Relaxed structures from a DFT study of the aqueous equilibrium [Bi(OH)3(H2O)] ⇌ [Bi(OH)4]⁻ + H⁺

They can include metastable forms and fragments. Learned potentials proposed many of the starting structures.

A dissolved species (1 Bi, 3 H and 3 O atoms, singlet), relaxed in B3LYP-D4 in a continuum of water:
7
pbc="F F F"
Bi 0.681 -0.853 -0.035
O 1.592 1.033 0.395
O -0.793 -0.471 1.47
O -0.695 -0.045 -1.475
H -0.331 -0.145 -2.371
H -1.368 -1.247 1.573
H 0.914 1.728 0.443

A dissolved species (1 Bi, 5 H and 4 O atoms, singlet), relaxed in B3LYP-D4 in a continuum of water:
10
pbc="F F F"
Bi 0.075 -0.91 -0.039
O 0.019 0.322 2.394
O 0.053 -1.202 -2.197
O 1.488 0.672 -0.375
O -1.661 0.364 -0.148
H 0.054 1.287 2.29
H 0.814 0.103 2.905
H -0.527 -1.95 -2.415
H 1.576 0.825 -1.331
H -1.892 0.49 -1.084

A dissolved species (1 Bi, 3 H and 3 O atoms, singlet), relaxed in B3LYP-D4 in a continuum of water:
7
pbc="F F F"
Bi -0.635 -0.658 0.062
O 1.45 -1.09 0.216
O -0.237 0.715 1.654
O -0.22 0.832 -1.435
H 1.688 -1.769 -0.437
H -1.075 1.077 1.988
H -0.972 0.893 -2.048

A dissolved species (1 Bi, 5 H and 4 O atoms, singlet), relaxed in B3LYP-D4 in a continuum of water:
10
pbc="F F F"
Bi -0.716 -0.471 0.662
O -1.176 0.687 -1.963
O 0.436 -1.096 2.375
O 0.975 -0.586 -0.687
O -0.265 1.606 0.936
H 0.242 1.713 1.758
H 1.177 -1.515 -0.89
H 1.339 -0.74 2.331
H -0.283 0.289 -2.005
H -1.729 0.112 -2.515

A dissolved species (1 Bi, 3 H and 3 O atoms, singlet), relaxed in B3LYP-D4 in a continuum of water:
7
pbc="F F F"
Bi -0.674 0.568 -0.231
O 1.383 0.768 -0.793
O -0.033 0.128 1.763
O -0.545 -1.52 -0.69
H -0.144 0.913 2.327
H -1.43 -1.92 -0.658
H 1.444 1.063 -1.718

A dissolved species (1 Bi, 5 H and 4 O atoms, singlet), relaxed in B3LYP-D4 in a continuum of water:
10
pbc="F F F"
Bi -0.561 -0.306 -0.804
O -2.713 -0.182 -0.614
O 2.114 -0.106 -0.145
O -0.696 -1.124 1.176
O -0.475 1.734 -0.112
H 0.448 2.038 -0.124
H 2.244 0.201 0.767
H 0.199 -1.312 1.505
H -3.102 0.033 -1.477
H 2.542 -0.977 -0.172

A dissolved species (1 Bi, 5 H and 4 O atoms, singlet), relaxed in B3LYP-D4 in a continuum of water:
10
pbc="F F F"
Bi 0.708 -0.071 -0.542
O 0.225 1.228 1.833
O 0.409 -1.478 -2.169
O -0.012 -1.707 0.645
O -1.238 0.806 -0.847
H -0.128 -1.406 1.561
H 0.751 -1.096 -2.994
H -0.039 2.147 1.664
H -1.717 0.276 -1.506
H 1.041 1.301 2.354

A dissolved species with 12 outer waters (1 Bi, 27 H and 15 O atoms, singlet), relaxed in B3LYP-D4 in a continuum of water:
43
pbc="F F F"
Bi 1.915 -1.481 1.231
O 2.662 0.474 1.665
O 0.806 -1.513 3.082
O 0.121 -0.767 0.249
H 0.203 -0.849 -0.727
H 0.157 -2.255 3.055
H 1.958 1.097 1.973
O 2.692 -1.274 -1.597
H 1.818 -1.325 -2.049
H 3.242 -1.967 -1.992
O -0.892 1.711 0.309
H -1.594 1.676 -0.374
H -0.524 0.786 0.333
O -2.554 1.292 -1.949
H -1.808 1.482 -2.568
H -3.29 1.85 -2.241
O 0.736 2.321 2.528
H 0.342 1.765 3.243
H 0.085 2.28 1.8
O -0.181 0.553 4.419
H 0.154 -0.248 3.918
H -1.145 0.461 4.431
O -0.212 1.588 -3.338
H -0.056 1.982 -4.209
H 0.336 2.109 -2.684
O 1.084 2.814 -1.337
H 1.908 2.295 -1.159
H 0.429 2.485 -0.677
O -1.172 -3.526 2.827
H -1.591 -3.079 2.051
H -0.824 -4.36 2.478
O 0.151 -1.056 -2.617
H 0.064 -0.132 -2.949
H -0.78 -1.357 -2.482
O 3.348 1.336 -0.822
H 3.207 0.472 -1.265
H 3.166 1.112 0.128
O -2.54 -1.514 -2.048
H -2.677 -0.54 -2.023
H -2.504 -1.775 -1.103
O -2.166 -2.018 0.732
H -2.766 -1.384 1.154
H -1.306 -1.52 0.605

A dissolved species with 12 outer waters (1 Bi, 27 H and 15 O atoms, singlet), relaxed in B3LYP-D4 in a continuum of water:
43
pbc="F F F"
Bi 0.975 -1.361 -0.131
O 1.139 0.777 -0.276
O -0.37 -1.22 1.534
O -0.715 -1.515 -1.44
H -0.494 -1.241 -2.359
H -0.269 -2.03 2.092
H 0.317 1.253 0.023
O 4.067 -1.16 1.952
H 3.938 -1.642 1.122
H 3.717 -0.252 1.78
O -2.842 0.814 -3.514
H -2.438 1.617 -3.113
H -3.105 0.263 -2.741
O -1.06 2.242 0.428
H -1.723 1.568 0.717
H -1.318 2.509 -0.481
O 0.966 1.68 -2.852
H 0.586 0.925 -3.352
H 1.109 1.324 -1.938
O 0.792 0.516 3.361
H 1.516 0.943 2.859
H 0.324 -0.032 2.685
O -1.417 2.872 -2.287
H -1.457 3.797 -2.574
H -0.513 2.544 -2.543
O 0.235 -3.373 3.191
H 0.571 -4.137 2.697
H 1.044 -2.89 3.503
O -0.46 -0.417 -4.013
H -1.363 -0.005 -3.967
H -0.401 -0.853 -4.876
O -2.676 0.181 1.294
H -1.875 -0.385 1.438
H -3.037 -0.149 0.442
O 2.907 1.319 1.639
H 2.294 1.221 0.856
H 3.399 2.142 1.505
O -3.247 -0.78 -1.261
H -3.814 -1.56 -1.351
H -2.304 -1.123 -1.298
O 2.289 -1.768 4.018
H 1.759 -0.94 3.932
H 2.957 -1.672 3.3

A dissolved species with 12 outer waters (1 Bi, 29 H and 16 O atoms, singlet), relaxed in B3LYP-D4 in a continuum of water:
46
pbc="F F F"
Bi 1.788 -1.253 -1.401
O 2.378 0.069 0.731
O 0.567 -1.986 -3.128
O 2.049 0.655 -2.349
O -0.153 -0.761 -0.602
H 1.862 0.911 0.805
H 2.089 -0.495 1.488
H 1.066 -2.636 -3.649
H 1.359 0.76 -3.044
H -0.845 -1.093 -1.206
O -2.077 -1.954 -2.426
H -1.174 -2.184 -2.754
H -2.258 -2.511 -1.634
O -2.447 0.775 -2.761
H -2.442 -0.199 -2.6
H -3.272 0.954 -3.238
O -2.026 0.908 2.387
H -1.271 1.364 2.832
H -1.947 1.199 1.452
O 1.081 2.509 0.774
H 1.682 2.844 0.064
H 0.218 2.357 0.328
O -1.326 1.593 -0.257
H -0.827 0.736 -0.361
H -1.859 1.62 -1.076
O -1.05 -1.617 1.738
H -1.474 -0.794 2.083
H -0.662 -1.314 0.869
O 1.777 0.373 4.713
H 1.387 0.084 5.551
H 1.657 -0.389 4.096
O 1.448 -1.54 2.786
H 0.506 -1.663 2.49
H 1.82 -2.429 2.883
O -2.652 -3.193 0.014
H -2.149 -2.697 0.7
H -2.41 -4.122 0.149
O 2.691 3.055 -1.371
H 2.501 2.149 -1.747
H 3.641 3.057 -1.18
O 0.18 2.253 3.433
H 0.622 2.419 2.574
H 0.761 1.611 3.904
O -0.044 0.424 -4.262
H -0.884 0.66 -3.815
H 0.12 -0.511 -3.98

A dissolved species with 12 outer waters (1 Bi, 29 H and 16 O atoms, singlet), relaxed in B3LYP-D4 in a continuum of water:
46
pbc="F F F"
Bi -0.828 -1.336 1.013
O -0.212 -0.024 3.15
O -1.361 -1.924 -1.066
O 1.133 -0.696 0.353
O -1.754 0.549 0.504
H 0.124 0.901 3.058
H 0.521 -0.537 3.576
H -1.243 -2.891 -1.201
H 1.189 -0.816 -0.623
H -2.488 0.367 -0.125
O 1.849 -1.497 4.183
H 1.544 -2.353 4.521
H 2.335 -1.706 3.344
O -0.448 2.338 -1.103
H -0.893 1.648 -0.544
H -0.934 3.168 -0.894
O 0.652 2.554 2.786
H 1.17 2.407 1.945
H 1.262 2.955 3.423
O 1.332 -3.637 -3.285
H 1.233 -2.679 -3.052
H 2.226 -3.877 -2.996
O 1.81 1.936 0.453
H 1.1 2.247 -0.156
H 1.636 0.959 0.481
O 0.206 1.347 -3.544
H 0.983 1.834 -3.858
H -0.047 1.786 -2.692
O -2.034 2.788 2.026
H -2.008 1.943 1.508
H -1.128 2.845 2.397
O 3.085 -1.836 1.78
H 3.189 -2.754 1.487
H 2.376 -1.452 1.192
O -0.657 -4.604 -1.62
H 0.065 -4.341 -2.241
H -1.281 -5.11 -2.162
O 0.792 -1.117 -2.417
H 0.636 -0.268 -2.894
H -0.088 -1.371 -2.02
O -3.52 -0.428 -1.53
H -3.389 0.063 -2.355
H -2.763 -1.075 -1.489
O -1.941 4.475 -0.129
H -1.428 5.264 0.103
H -2.006 3.952 0.712

A dissolved species with 12 outer waters (1 Bi, 31 H and 17 O atoms, singlet), relaxed in B3LYP-D4 in a continuum of water:
49
pbc="F F F"
Bi 0.807 0.331 -0.371
O 2.837 -1.082 0.893
O 2.393 1.152 -1.629
O -0.561 1.622 -1.538
O 0.61 -1.318 -1.748
O -1.284 -1.124 0.775
H 3.62 -0.681 0.443
H 2.698 -0.606 1.749
H 2.069 1.309 -2.534
H -1.478 1.331 -1.341
H 0.329 -2.115 -1.249
H -0.933 -2.037 0.665
H -1.097 -0.818 1.694
O -2.052 2.255 1.567
H -2.484 1.752 0.851
H -1.475 2.894 1.087
O 0.419 1.634 -3.995
H -0.025 1.714 -3.102
H 0.2 2.445 -4.475
O 2.054 0.186 3.191
H 2.403 1.081 3.322
H 1.073 0.299 3.12
O -3.383 -0.564 -3.137
H -3.813 0.046 -3.755
H -2.453 -0.665 -3.478
O 2.401 -3.753 0.982
H 2.477 -4.044 1.904
H 2.634 -2.789 0.993
O -3.028 0.486 -0.605
H -2.493 -0.209 -0.159
H -3.234 0.121 -1.499
O -1.942 -0.131 5.419
H -2.015 0.658 5.979
H -2.859 -0.428 5.301
O -0.114 -3.47 0.016
H 0.774 -3.679 0.407
H -0.543 -4.32 -0.161
O 4.667 0.073 -0.784
H 5.239 0.785 -0.458
H 3.884 0.532 -1.201
O -0.68 0.333 2.998
H -1.134 1.083 2.54
H -1.149 0.208 3.855
O -0.418 3.844 -0.035
H -0.889 4.582 -0.45
H -0.461 3.096 -0.694
O -0.815 -0.896 -3.985
H -0.314 -1.109 -3.15
H -0.459 -0.014 -4.225

A dissolved species with 12 outer waters (1 Bi, 31 H and 17 O atoms, singlet), relaxed in B3LYP-D4 in a continuum of water:
49
pbc="F F F"
Bi 0.913 0.72 0.895
O 2.147 -1.446 2.032
O 2.29 0.526 -0.831
O -0.383 2.001 -0.333
O -0.123 -0.944 0.01
O -1.273 0.614 2.546
H 2.485 -1.853 1.196
H 2.934 -1.054 2.479
H 2.926 1.258 -0.856
H -0.939 2.534 0.275
H 0.452 -1.724 -0.038
H -1.912 0.106 1.99
H -0.885 -0.071 3.147
O -3.969 -0.09 -1.345
H -4.333 -0.769 -1.933
H -3.155 0.242 -1.807
O 0.929 -0.259 -3.054
H 0.012 0.052 -2.882
H 1.448 0.09 -2.285
O -1.622 0.82 -2.392
H -1.212 1.246 -1.587
H -1.636 1.543 -3.058
O -0.091 -1.543 3.774
H -0.776 -2.162 3.429
H 0.669 -1.624 3.159
O 0.783 3.466 -2.25
H 1.581 2.978 -2.502
H 0.388 2.933 -1.503
O -1.243 3.039 -4.064
H -0.458 3.243 -3.495
H -0.872 2.793 -4.924
O 3.064 -2.072 -0.485
H 2.913 -1.11 -0.663
H 2.434 -2.511 -1.099
O 1.193 -2.914 -2.413
H 0.359 -3.222 -2.029
H 1.021 -1.973 -2.677
O -2.611 -1.089 0.858
H -1.692 -1.117 0.468
H -3.193 -0.791 0.12
O -1.871 3.213 1.798
H -1.66 2.372 2.26
H -1.358 3.89 2.264
O -2.176 -3.069 2.704
H -2.487 -2.413 2.035
H -2.91 -3.161 3.329
O 4.244 -0.167 3.273
H 4.862 0.188 2.615
H 4.794 -0.721 3.849

A dissolved species (1 Bi, 4 H and 4 O atoms, charge -1, singlet), relaxed in B3LYP-D4 in a continuum of water:
9
pbc="F F F"
Bi -0.589 -0.571 -0.447
O 0.909 0.633 -1.755
O -1.616 -1.332 1.446
O -0.913 1.372 0.465
O 1.221 -0.995 0.673
H 0.687 0.46 -2.684
H -1.227 -0.933 2.24
H -0.43 2.014 -0.081
H 1.958 -0.649 0.143

A dissolved species (1 Bi, 4 H and 4 O atoms, charge -1, singlet), relaxed in B3LYP-D4 in a continuum of water:
9
pbc="F F F"
Bi -0.196 0.196 -0.718
O -0.892 -1.381 0.598
O 1.618 -1.195 -1.068
O 1.238 1.033 0.675
O -1.764 1.338 0.54
H -0.263 -2.114 0.503
H 0.745 1.647 1.243
H 1.436 -1.71 -1.87
H -1.923 2.186 0.097

A dissolved species (1 Bi, 4 H and 4 O atoms, charge -1, singlet), relaxed in B3LYP-D4 in a continuum of water:
9
pbc="F F F"
Bi 0.729 -0.243 -0.007
O -0.42 -2.175 0.527
O -0.741 -0.048 -1.589
O -0.558 0.48 1.582
O 0.947 1.996 -0.54
H -1.266 -0.865 -1.581
H 0.082 -2.918 0.155
H -0.516 1.449 1.544
H 1.742 2.324 -0.092

A dissolved species (1 Bi, 4 H and 4 O atoms, charge -1, singlet), relaxed in B3LYP-D4 in a continuum of water:
9
pbc="F F F"
Bi 0.454 -0.438 0.45
O 0.065 1.682 0.639
O -1.845 -0.534 0.812
O 2.383 0.44 -0.425
O -0.131 -0.558 -1.638
H -2.012 -1.272 1.418
H -0.86 1.761 0.923
H 3.017 -0.287 -0.526
H -1.073 -0.794 -1.651

A dissolved species (1 Bi, 4 H and 4 O atoms, charge -1, singlet), relaxed in B3LYP-D4 in a continuum of water:
9
pbc="F F F"
Bi 0.802 -0.09 0.694
O -1.325 0.291 0.941
O 0.862 2.183 0.362
O 0.723 -0.223 -1.476
O 0.199 -2.303 0.55
H -0.435 -2.448 -0.17
H -1.765 -0.571 1.022
H 0.066 2.49 -0.101
H 0.872 0.672 -1.823

A dissolved species (1 Bi, 4 H and 4 O atoms, charge -1, singlet), relaxed in B3LYP-D4 in a continuum of water:
9
pbc="F F F"
Bi 0.164 -0.847 0.384
O 0.416 -0.057 2.51
O 1.501 0.791 -0.118
O -0.322 -0.803 -1.888
O -1.628 0.375 0.422
H 0.287 0.904 2.546
H 1.494 0.862 -1.086
H 0.081 -1.587 -2.292
H -1.995 0.362 -0.477

A dissolved species (1 Bi, 4 H and 4 O atoms, charge -1, singlet), relaxed in B3LYP-D4 in a continuum of water:
9
pbc="F F F"
Bi 0.692 0.566 -0.167
O 0.377 -1.531 -0.617
O 1.507 -0.298 1.801
O -0.667 0.761 -2.023
O -1.187 0.827 0.899
H 1.032 -1.108 2.047
H -0.111 -1.571 -1.456
H -1.009 0.672 1.841
H -0.634 1.682 -2.325

A dissolved species (1 Bi, 4 H and 4 O atoms, charge -1, singlet), relaxed in B3LYP-D4 in a continuum of water:
9
pbc="F F F"
Bi 0.262 0.444 -0.605
O 0.89 -1.797 -0.593
O -1.684 -0.492 -0.485
O -1.055 2.227 -0.017
O 0.685 0.369 1.527
H 1.812 -1.849 -0.889
H 1.128 -0.478 1.696
H -1.538 -1.446 -0.586
H -0.502 3.023 -0.047

A dissolved species with 12 outer waters (1 Bi, 28 H and 16 O atoms, charge -1, singlet), relaxed in B3LYP-D4 in a continuum of water:
45
pbc="F F F"
Bi 0.424 1.271 -1.359
O -0.674 -0.562 -0.933
O 2.169 -0.181 -1.975
O 1.703 1.354 0.381
O -1.077 2.205 0.113
H -0.427 -1.263 -1.581
H 1.406 2.094 0.949
H 1.915 -0.605 -2.81
H -1.883 2.435 -0.391
O 2.279 -0.834 1.821
H 2.689 -1.379 1.113
H 2.072 0.014 1.34
O -1.707 0.731 2.221
H -1.484 1.284 1.408
H -1.218 -0.118 2.077
O 4.258 1.452 -2.334
H 3.479 0.831 -2.237
H 4.465 1.443 -3.279
O -0.38 -1.578 1.538
H -0.486 -1.263 0.6
H 0.57 -1.393 1.731
O 3.143 -2.091 -0.505
H 4.086 -2.165 -0.712
H 2.785 -1.338 -1.093
O 0.461 3.603 1.799
H 0.234 3.198 2.664
H -0.211 3.22 1.173
O 1.5 -4.155 -1.125
H 2.171 -3.461 -0.893
H 1.995 -4.834 -1.607
O -3.359 -0.253 -1.137
H -2.376 -0.381 -1.053
H -3.697 -0.278 -0.213
O -4.209 -0.095 1.523
H -4.372 -0.944 1.96
H -3.322 0.201 1.858
O -0.32 2.132 4.094
H -0.949 2.58 4.678
H -0.879 1.586 3.48
O -0.111 -2.631 -2.738
H -0.936 -3.115 -2.894
H 0.446 -3.243 -2.195
O -3.478 2.444 -1.537
H -3.224 2.632 -2.452
H -3.47 1.453 -1.467

A dissolved species with 12 outer waters (1 Bi, 28 H and 16 O atoms, charge -1, singlet), relaxed in B3LYP-D4 in a continuum of water:
45
pbc="F F F"
Bi 0.936 0.331 -2.041
O -0.627 -0.702 -0.964
O 2.002 -1.799 -1.974
O 2.197 0.687 -0.324
O -0.116 2.232 -1.284
H -0.6 -1.652 -1.2
H 2.174 1.638 -0.097
H 2.529 -1.883 -2.784
H -0.749 2.561 -1.955
O 0.481 -1.285 3.216
H 0.377 -2.237 3.358
H 1.314 -1.193 2.675
O -1.504 -0.414 1.518
H -0.798 -0.718 2.139
H -1.134 -0.558 0.599
O 3.183 -3.04 0.021
H 4.087 -3.277 -0.234
H 2.786 -2.559 -0.776
O -2.3 3.066 -2.982
H -2.307 4.015 -3.177
H -2.916 2.96 -2.216
O 1.72 3.566 0.009
H 0.992 3.192 -0.577
H 2.199 4.208 -0.534
O -1.688 2.249 0.855
H -1.657 1.333 1.22
H -1.068 2.216 0.064
O -3.857 2.594 -0.748
H -3.129 2.474 -0.083
H -4.374 3.348 -0.426
O 2.707 -0.929 1.742
H 2.489 -0.287 1.012
H 2.952 -1.743 1.246
O 1.09 -4.875 0.341
H 0.573 -4.489 -0.399
H 1.908 -4.331 0.326
O -3.799 -1.872 1.795
H -2.95 -1.371 1.693
H -3.549 -2.802 1.694
O 0.023 4.002 2.207
H -0.657 3.388 1.847
H 0.713 3.98 1.51
O -0.058 -3.409 -1.755
H -0.363 -3.749 -2.609
H 0.771 -2.866 -1.95

A dissolved species with 12 outer waters (1 Bi, 30 H and 17 O atoms, charge -1, singlet), relaxed in B3LYP-D4 in a continuum of water:
48
pbc="F F F"
Bi 0.908 -0.646 -0.02
O 0.168 -1.769 -1.96
O 0.004 1.111 -0.945
O 1.137 0.692 1.915
O -1.016 -1.156 0.919
O 3.149 0.319 -1.4
H 0.222 -1.21 -2.756
H -0.217 1.761 -0.242
H 2.062 0.978 1.978
H -1.633 -1.476 0.233
H 3.516 -0.493 -1.824
H 2.702 0.823 -2.118
O -2.022 0.763 4.709
H -1.143 0.324 4.53
H -1.822 1.486 5.322
O -2.921 1.694 2.302
H -2.638 1.375 3.198
H -3.574 2.388 2.478
O -0.654 -2.814 2.942
H -0.852 -2.234 2.144
H -1.519 -3.078 3.288
O -2.397 -1.919 -1.534
H -1.41 -1.962 -1.76
H -2.79 -2.738 -1.869
O 0.121 5.08 2.486
H 0.191 4.93 3.44
H -0.106 4.192 2.107
O -0.494 2.675 1.368
H 0.148 1.959 1.667
H -1.379 2.366 1.676
O -0.171 0.009 -4.394
H -0.972 0.265 -3.869
H -0.482 -0.148 -5.297
O 0.307 -0.477 4.155
H -0.002 -1.357 3.84
H 0.653 -0.032 3.325
O -2.107 0.688 -2.577
H -2.424 -0.196 -2.293
H -1.371 0.88 -1.934
O 4.126 -2.02 -2.507
H 4.848 -2.38 -1.971
H 3.379 -2.668 -2.405
O 1.975 -3.645 -2.198
H 1.241 -2.949 -2.142
H 1.77 -4.179 -2.98
O 1.502 1.83 -3.054
H 0.929 1.693 -2.253
H 1.059 1.265 -3.721

A dissolved species with 12 outer waters (1 Bi, 30 H and 17 O atoms, charge -1, singlet), relaxed in B3LYP-D4 in a continuum of water:
48
pbc="F F F"
Bi 1.027 -0.446 0.433
O 0.244 -2.227 -0.825
O -0.779 0.61 -0.212
O 1.031 1.298 2.026
O 0.02 -1.542 2.044
O 2.095 0.622 -2.075
H 0.583 -2.231 -1.742
H -1.393 -0.028 -0.641
H 0.131 1.632 2.179
H -0.107 -2.472 1.77
H 2.844 1.077 -1.627
H 1.402 1.316 -2.182
O -1.975 1.851 1.788
H -1.577 1.43 0.969
H -2.608 2.51 1.468
O -3.837 -2.14 0.861
H -3.791 -3.069 1.131
H -3.351 -1.641 1.571
O 2.518 3.169 1.088
H 1.918 2.445 1.501
H 2.928 3.64 1.828
O 4.145 1.889 -0.674
H 4.659 1.228 -0.187
H 3.614 2.362 0.018
O -0.035 2.409 -2.084
H 0.284 3.199 -1.59
H -0.379 1.793 -1.384
O -0.33 -4.203 0.795
H 0.452 -4.751 0.95
H -0.058 -3.551 0.082
O 0.988 4.582 -0.661
H 0.305 5.054 -0.161
H 1.539 4.125 0.025
O 2.051 0.179 4.215
H 1.647 0.608 3.404
H 1.675 -0.714 4.22
O 0.764 -2.209 -3.685
H -0.195 -2.061 -3.866
H 0.941 -3.103 -4.012
O -1.949 -1.689 -4.005
H -2.203 -1.674 -3.048
H -2.437 -2.434 -4.387
O -2.243 -1.533 -1.322
H -2.843 -1.82 -0.595
H -1.333 -1.902 -1.102
O -2.434 -0.747 2.729
H -1.506 -1.041 2.498
H -2.441 0.201 2.474
